Relaxed structures from a DFT study of a free-standing (001) film of 6 cation layers cut from tetragonal (P42/nmc) Hf0.5Zr0.5O2; indexed on a 3.6 × 3.6 × 5.2 Å cell, Hf and Zr in alternate planes, with 1 × (O replaced by NH) on each face per 26 Å² cell

They can include metastable forms, forms that only their symmetry keeps from distorting, and reference structures, such as a clean host or a free molecule. Many lattices were held, and may come from another functional. Learned potentials proposed many of the starting structures, and made any amorphous part.

A film (2 H, 6 Hf, 2 N, 22 O and 6 Zr atoms), relaxed in r2SCAN+rVV10:
38
Lattice="5.0628 0 0 0 5.0632 0 0 0 31.2" pbc="T T F"
H 1.211 1.348 6.979
N 1.221 1.325 7.999
O 3.79 3.806 8.119
Zr 2.534 0.004 9.037
Hf 5.023 2.578 9.133
O 3.748 1.284 10.029
O 1.248 3.86 10.032
O 1.186 1.34 10.677
O 3.803 3.808 10.737
Hf 5.04 0.047 11.69
Zr 2.493 2.564 11.689
O 3.753 1.279 12.69
O 1.218 3.834 12.697
O 1.211 1.297 13.274
O 3.757 3.813 13.303
Zr 2.499 0.034 14.297
Hf 5.032 2.568 14.299
O 3.758 1.321 15.306
O 1.214 3.835 15.319
O 1.214 1.304 15.88
O 3.758 3.853 15.894
Hf 5.032 0.037 16.9
Zr 2.499 2.566 16.903
O 3.758 1.282 17.896
O 1.211 3.829 17.926
O 1.22 1.303 18.503
O 3.753 3.81 18.51
Zr 2.494 0.033 19.512
Hf 5.041 2.58 19.509
O 3.806 1.275 20.463
O 1.188 3.87 20.523
O 1.251 1.326 21.168
O 3.75 3.815 21.171
Hf 5.025 0.046 22.067
Zr 2.535 2.535 22.163
O 3.793 1.274 23.081
N 1.222 3.856 23.201
H 1.212 3.879 24.221
